Relaxed surfaces of LaSnBi (Cmcm)

Miller indices refer to the conventional cell with roughly a = 4.7 Å, b = 17.7 Å, c = 4.5 Å. A slab's termination, or an adsorbate's site, needn't be the most stable one. Unless it was free, the lattice is the bulk crystal's, which may come from another functional.

A (130) slab (8 Bi, 8 La and 8 Sn atoms), relaxed in r2SCAN:
24
Lattice="4.4869 0 0 0 11.4523 0 0 0 28.5883" pbc="T T F"
Bi 1.122 0.872 7.73
Sn 1.122 7.757 8.105
La 1.122 4.264 8.384
Sn 3.365 6.458 9.384
La 3.365 10.028 9.386
Bi 3.365 1.974 9.613
Bi 1.122 3.54 11.599
La 1.122 7.075 11.803
Sn 1.122 10.735 11.803
Sn 3.365 9.279 12.98
La 3.365 1.434 13.163
Bi 3.365 4.929 13.388
Bi 1.122 6.43 15.2
La 1.122 9.925 15.426
Sn 1.122 2.08 15.608
Sn 3.365 0.624 16.785
La 3.365 4.284 16.785
Bi 3.365 7.819 16.989
Bi 1.122 9.385 18.975
La 1.122 1.331 19.202
Sn 1.122 4.902 19.204
La 3.365 7.095 20.205
Sn 3.365 3.602 20.484
Bi 3.365 10.487 20.858

A (131) slab (10 Bi, 10 La and 10 Sn atoms), relaxed in r2SCAN:
30
Lattice="6.4732 0 0 1.4286 10.2813 0 0 0 27.5894" pbc="T T F"
Sn 4.298 7.45 7.805
Bi 4.429 1.219 8.021
Bi 1.068 1.267 8.121
La 5.826 4.372 8.098
La 7.481 8.411 8.312
Sn 2.602 5.249 8.361
La 2.727 2.874 10.743
Sn 1.052 6.101 10.701
Bi 5.814 10.117 10.849
Bi 2.588 10.063 10.865
La 4.262 6.955 11.142
Sn 5.957 3.727 11.273
La 6.087 1.36 13.593
Sn 4.382 4.63 13.553
Bi 5.937 8.548 13.751
Bi 2.724 8.562 13.839
Sn 2.85 2.198 14.037
La 1.145 5.468 13.996
Sn 1.276 3.102 16.316
La 4.398 10.155 16.448
Bi 2.846 6.993 16.74
Bi 6.073 7.047 16.725
La 4.505 3.954 16.847
Sn 6.181 0.727 16.888
Sn 4.63 1.58 19.229
La 7.653 8.699 19.277
La 1.406 2.456 19.491
Bi 6.164 5.561 19.468
Bi 2.804 5.61 19.568
Sn 4.363 9.66 19.784

A (010) slab (4 Bi, 4 La and 4 Sn atoms), relaxed in r2SCAN with the first 4 atoms held:
12
Lattice="4.4869 0 0 0 4.6659 0 0 0 31.1493" pbc="T T F"
Bi 3.365 2.333 14.228
Bi 1.122 0 14.264
La 1.122 2.333 16.885
Sn 3.365 0 17.844
La 1.122 0 8.188
Sn 3.365 2.333 8.692
Sn 1.122 2.333 10.67
La 3.365 0 11.641
Sn 1.122 0 19.725
La 3.365 2.333 20.621
Bi 3.365 0 23.047
Bi 1.122 2.333 23.556

A (021) slab (8 Bi, 8 La and 8 Sn atoms), relaxed in r2SCAN:
24
Lattice="4.6659 0 0 2.3329 10.1145 0 0 0 30.5438" pbc="T T F"
Sn 4.666 7.158 7.945
Bi 4.666 2.522 8.203
La 2.333 9.292 9.061
La 2.333 5.053 9.393
Bi 2.333 1.669 10.066
Sn 4.666 7.448 10.751
Sn 4.666 4.768 11.831
Bi 4.666 0.554 12.3
La 2.333 7.32 13.127
La 2.333 2.974 13.417
Bi 4.666 9.743 14.18
Sn 4.666 5.456 14.683
Sn 4.666 2.83 15.861
Bi 2.333 8.658 16.364
La 2.333 5.312 17.126
La 2.333 0.966 17.417
Bi 4.666 7.733 18.244
Sn 4.666 3.519 18.713
Sn 4.666 0.839 19.793
Bi 2.333 6.617 20.478
La 2.333 3.233 21.151
La 4.666 9.109 21.483
Bi 4.666 5.764 22.341
Sn 4.666 1.129 22.599

A (150) slab (10 Bi, 10 La and 10 Sn atoms), relaxed in r2SCAN:
30
Lattice="4.4869 0 0 0 14.7728 0 0 0 28.5685" pbc="T T F"
Sn 1.122 9.721 7.801
Bi 3.365 0.637 8.012
La 3.365 12.107 8.647
Bi 1.122 2.602 8.92
La 1.122 6.241 8.869
Sn 3.365 8.65 9.284
Sn 1.122 13.52 10.601
Bi 3.365 4.518 10.685
La 3.365 1.177 11.342
La 1.122 9.908 11.521
Sn 3.365 12.348 12.113
Bi 1.122 6.404 12.16
Sn 1.122 2.399 13.568
Bi 3.365 8.249 13.571
La 3.365 4.818 14.264
La 1.122 13.567 14.305
Sn 3.365 1.213 15.001
Bi 1.122 10.136 14.997
Bi 3.365 11.981 16.408
Sn 1.122 6.037 16.455
La 3.365 8.477 17.048
La 1.122 2.435 17.227
Bi 1.122 13.866 17.883
Sn 3.365 4.865 17.968
Sn 1.122 9.735 19.284
Bi 3.365 1.01 19.648
La 3.365 12.144 19.699
La 1.122 6.278 19.922
Bi 1.122 2.975 20.557
Sn 3.365 8.664 20.767

A (111) slab (10 Bi, 10 La and 10 Sn atoms), relaxed in r2SCAN:
30
Lattice="6.4732 0 0 -1.6816 9.208 0 0 0 31.553" pbc="T T F"
Bi 5.558 2.408 8.041
Sn 4.408 8.894 8.697
La 2.56 1.09 9.102
La -0.715 6.27 10.043
Sn 2.439 7.271 9.965
Bi 4.311 3.368 10.939
Bi 1.056 3.425 10.976
Sn 1.025 8.819 12.014
La 5.931 0.54 12.108
La 2.685 5.784 13.056
Sn -0.544 6.692 13.251
Bi 1.123 2.877 14.118
Bi 4.386 2.898 14.208
Sn 4.383 8.287 15.145
La 2.825 0.022 15.312
La -0.384 5.21 16.241
Sn 2.849 6.153 16.408
Bi 4.528 2.334 17.345
Bi 1.318 2.355 17.435
Sn 1.303 7.748 18.302
La 4.548 8.656 18.497
La 2.983 4.692 19.445
Sn -0.266 5.621 19.539
Bi 1.384 1.807 20.577
Bi 4.603 1.864 20.614
La 1.474 8.17 21.511
Sn 4.793 7.169 21.588
La -0.119 4.142 22.451
Sn 2.825 5.546 22.856
Bi 3.355 2.824 23.512

A (151) slab (20 Bi, 20 La and 20 Sn atoms), relaxed in r2SCAN:
60
Lattice="6.4732 0 0 2.6041 24.2936 0 0 0 27.7319" pbc="T T F"
Bi 5.73 9.507 7.847
Bi 2.614 9.765 7.958
La 7.226 12.565 8.542
La 2.687 0.819 8.664
Sn 5.94 1.171 9.034
Sn 1.078 3.584 9.036
Sn 3.985 13.382 9.022
Sn 5.723 15.622 8.974
La 2.416 16.468 9.704
La 4.372 4.402 9.758
Bi 2.54 7.456 10.015
Bi 7.254 19.511 10.148
Bi 5.816 7.525 10.178
Bi 3.88 19.623 10.196
La 4.163 10.508 10.85
La 8.661 22.587 10.914
Sn 5.433 23.322 11.364
Sn 4.392 1.496 11.527
Sn 7.397 11.219 11.492
Sn 2.46 13.665 11.5
La 5.674 14.363 12.101
La 1.124 2.248 12.156
Bi 4.017 17.481 12.554
Bi 7.238 17.496 12.578
Bi 2.729 5.318 12.655
Bi 5.927 5.267 12.679
La 1.061 8.341 13.141
La 5.586 20.494 13.163
Sn 4.298 9.049 13.832
Sn 3.897 23.67 13.834
Sn 5.792 11.552 13.9
Sn 2.323 21.225 13.898
La 4.504 0.107 14.569
La 2.555 12.26 14.591
Bi 4.163 15.335 15.053
Bi 7.36 15.283 15.077
Bi 2.852 3.106 15.154
Bi 6.072 3.12 15.178
La 4.416 6.238 15.631
La 2.492 18.353 15.576
Sn 1.157 6.936 16.232
Sn 2.692 9.382 16.24
Sn 5.697 19.106 16.205
Sn 7.26 21.573 16.368
La 4.032 22.308 16.818
La 5.926 10.093 16.882
Bi 6.209 0.978 17.536
Bi 2.835 1.09 17.584
Bi 4.273 13.076 17.554
Bi 7.549 13.145 17.716
La 1.2 4.133 18.028
La 5.717 16.199 17.973
Sn 6.104 7.219 18.71
Sn 2.538 17.017 18.696
Sn 4.149 19.43 18.698
Sn 4.366 4.98 18.758
La 7.402 19.782 19.068
La 2.863 8.036 19.19
Bi 7.475 10.837 19.774
Bi 4.359 11.094 19.885
